Relaxed surfaces of KN4Hf3YC (R3m)

Miller indices refer to the conventional cell with roughly a = 3.3 Å, c = 43.6 Å. A slab's termination, or an adsorbate's site, needn't be the most stable one. Unless it was free, the lattice is the bulk crystal's, which may come from another functional.

A (0001) slab (2 C, 6 Hf, 2 K, 8 N and 2 Y atoms), relaxed in r2SCAN with the first 10 atoms held:
20
Lattice="3.3069 0 0 0 5.7277 0 0 0 30.1071" pbc="T T F"
N 0 0 12.316
N 1.653 2.864 12.316
Y 0 1.909 13.73
Y 1.653 4.773 13.73
N 1.653 0.955 15.173
N 0 3.818 15.173
Hf 0 0 16.557
Hf 1.653 2.864 16.557
C 0 1.909 17.732
C 1.653 4.773 17.732
K 0 0.067 8.027
N 1.653 4.798 9.943
N 0 1.883 9.993
Hf 0 3.799 10.838
Hf 1.653 0.967 10.917
Hf 1.653 0.943 19.24
Hf 0 3.835 19.309
N 0 0.026 20.172
N 1.653 2.838 20.22
K 0 1.851 22.121

A (11-20) slab (7 C, 21 Hf, 7 K, 28 N and 7 Y atoms), relaxed in r2SCAN:
70
Lattice="5.7277 0 0 1.9092 14.5471 0 0 0 25.4806" pbc="T T F"
K 7.232 14.245 7.046
Y 1.948 5.93 7.667
N 2.3 2.237 7.775
C 1.829 9.884 7.823
N 5.406 12.379 7.849
N 5.832 4.513 7.904
N 3.938 7.428 7.923
Hf 4.048 3.206 8.015
Hf 5.661 8.714 7.977
Hf 3.667 11.377 7.998
Hf 1.182 3.086 9.243
K 2.776 0.012 9.255
N 2.943 4.565 9.274
N 0.983 7.36 9.287
Hf 2.788 8.697 9.346
N 4.912 2.152 9.443
Y 4.836 5.952 9.379
C 4.709 9.97 9.419
Hf 6.502 11.479 9.35
N 2.749 12.415 9.409
K 7.632 14.543 10.981
N 2.056 2.22 11.07
Hf 3.978 3.064 11.142
N 5.8 4.546 11.133
Y 1.949 5.908 11.065
N 3.834 7.371 11.109
C 1.845 9.92 11.101
Hf 3.71 11.483 11.121
N 5.618 12.41 11.094
Hf 5.663 8.788 11.152
N 4.886 2.129 12.74
Hf 1.101 3.118 12.74
N 2.929 4.521 12.74
Y 4.812 5.933 12.74
N 6.683 7.4 12.74
Hf 2.783 8.741 12.74
C 4.725 9.962 12.74
Hf 6.594 11.473 12.74
N 2.788 12.438 12.74
K 4.765 14.539 12.74
Hf 3.978 3.064 14.339
N 5.8 4.546 14.348
Hf 5.663 8.788 14.328
N 2.056 2.22 14.411
Y 1.949 5.908 14.416
N 3.834 7.371 14.371
C 1.845 9.92 14.379
Hf 3.71 11.483 14.36
N 5.618 12.41 14.387
K 7.632 14.543 14.5
N 4.912 2.152 16.037
Y 4.836 5.952 16.102
Hf 2.788 8.697 16.135
C 4.709 9.97 16.062
Hf 6.502 11.479 16.13
N 2.749 12.415 16.072
K 2.776 0.012 16.226
Hf 1.182 3.086 16.237
N 2.943 4.565 16.207
N 0.983 7.36 16.193
Hf 4.048 3.206 17.465
Hf 5.661 8.714 17.503
Hf 3.667 11.377 17.483
N 5.832 4.513 17.576
N 3.938 7.428 17.558
N 5.406 12.379 17.631
N 2.3 2.237 17.706
C 1.829 9.884 17.658
Y 1.948 5.93 17.813
K 7.232 14.245 18.434

A (0001) slab (1 C, 3 Hf, 1 K, 4 N and 1 Y atoms), relaxed in r2SCAN with the first 4 atoms held:
10
Lattice="3.3069 0 0 -1.6534 2.8638 0 0 0 27.93" pbc="T T F"
Y 0 0 11.553
N 0 1.909 12.996
Hf 1.653 0.955 14.38
C 0 0 15.555
N 0 0 7.973
Hf 0 1.909 8.707
N 1.653 0.955 10.254
Hf 0 1.909 17.049
N 1.653 0.955 18.076
K 0 0 20.003

A (1 0 -1 10) slab (5 C, 15 Hf, 5 K, 20 N and 5 Y atoms), relaxed in r2SCAN with the first 10 atoms held:
50
Lattice="3.3069 0 0 0 17.3996 0 0 0 25.8953" pbc="T T F"
N 0 11.871 12.569
N 0 0.927 12.899
Hf 1.653 2.608 12.938
Hf 1.653 13.172 12.856
N 0 14.891 12.871
Y 1.653 16.597 12.893
K 1.653 9.527 12.965
C 0 4.115 13.091
Hf 1.653 5.915 13.052
N 0 7.236 13.327
K 1.653 6.42 7.729
N 0 8.803 7.925
Y 1.653 13.375 8.061
Hf 1.653 9.985 8.17
N 0 11.819 8.154
N 0 15.258 8.195
C 0 0.956 8.386
Hf 1.653 16.813 8.37
Hf 1.653 2.698 8.486
N 0 4.012 8.528
N 1.653 10.287 10.236
Hf 0 11.573 10.442
N 1.653 13.318 10.442
K 0 7.929 10.521
Y 0 14.928 10.507
N 1.653 16.759 10.502
Hf 0 1.021 10.617
C 1.653 2.557 10.68
Hf 0 4.393 10.651
N 1.653 5.662 10.92
N 1.653 13.439 14.961
Y 0 0.858 15.269
N 1.653 2.508 15.335
Hf 0 14.677 15.266
N 1.653 16.465 15.305
Hf 0 4.197 15.355
Hf 0 7.509 15.436
K 0 11.111 15.432
C 1.653 5.681 15.462
N 1.653 8.814 15.674
N 0 15.074 17.351
Hf 1.653 16.394 17.388
N 0 0.617 17.592
N 0 4.043 17.637
Hf 1.653 5.748 17.637
Y 1.653 2.405 17.721
C 0 7.192 17.807
Hf 1.653 9.033 17.765
N 0 10.264 18.016
K 1.653 12.556 18.282

A (10-17) slab (8 C, 24 Hf, 8 K, 32 N and 8 Y atoms), relaxed in r2SCAN with the first 30 atoms held:
80
Lattice="6.6137 0 0 -1.6534 16.0084 0 0 0 25.9696" pbc="T T F"
C 0 5.838 11.314
C 3.307 5.838 11.314
Hf 1.653 7.624 11.544
Hf 4.96 7.624 11.544
N 0 8.89 12.014
N 3.307 8.89 12.014
K 1.653 11.209 11.999
K 4.96 11.209 11.999
N 0 13.586 11.957
N 3.307 13.586 11.957
Hf 1.653 14.829 12.437
Hf 4.96 14.829 12.437
N 1.653 0.518 12.708
N 4.96 0.518 12.708
Y 0 2.201 12.985
Y 3.307 2.201 12.985
N 1.653 3.911 13.25
N 4.96 3.911 13.25
Hf 0 5.568 13.54
Hf 3.307 5.568 13.54
C 1.653 7.034 13.917
C 4.96 7.034 13.917
Hf 0 8.819 14.147
Hf 3.307 8.819 14.147
N 1.653 10.085 14.616
N 4.96 10.085 14.616
K 0 12.404 14.601
K 3.307 12.404 14.601
N 1.653 14.781 14.56
N 4.96 14.781 14.56
Y 3.307 0.24 7.618
N 1.788 1.703 8.106
N 4.826 1.704 8.106
Hf 0 3.093 8.513
Hf 3.307 3.206 8.581
C 1.624 4.655 8.804
C 4.99 4.655 8.804
K 0.002 10.038 9.037
K 3.304 10.051 9.026
Hf 0 6.316 9.15
Hf 3.307 6.345 9.165
N 1.652 7.617 9.396
N 4.962 7.617 9.396
N 1.654 12.42 9.472
N 4.96 12.378 9.47
N 1.654 15.386 9.729
Hf -0.031 13.526 9.89
Hf 3.337 13.527 9.891
N 4.96 15.283 10.212
Y 1.611 0.85 10.29
Y 5.003 0.85 10.29
N 0 2.697 10.582
N 3.307 2.765 10.671
Hf 1.66 4.325 11.022
Hf 4.954 4.325 11.022
Hf -0.005 15.955 15.039
Hf 3.312 15.955 15.039
N 0 1.664 15.316
N 3.307 1.73 15.4
Y 1.689 3.517 15.686
Y 4.925 3.517 15.687
N 3.307 5.147 15.703
Hf 1.677 6.811 16.083
Hf 4.937 6.81 16.083
N 0 5.049 16.198
C 0 8.164 16.444
C 3.307 8.166 16.479
Hf 1.655 10.034 16.694
Hf 4.959 10.029 16.692
N -0.002 11.191 17.119
N 3.309 11.204 17.097
N 0.046 15.948 17.139
N 3.261 15.949 17.139
Hf 0 1.188 17.368
Hf 3.306 1.296 17.43
K 1.654 13.459 17.635
K 4.961 13.387 17.698
N 1.512 2.727 17.863
N 5.103 2.728 17.863
Y 0 4.172 18.357
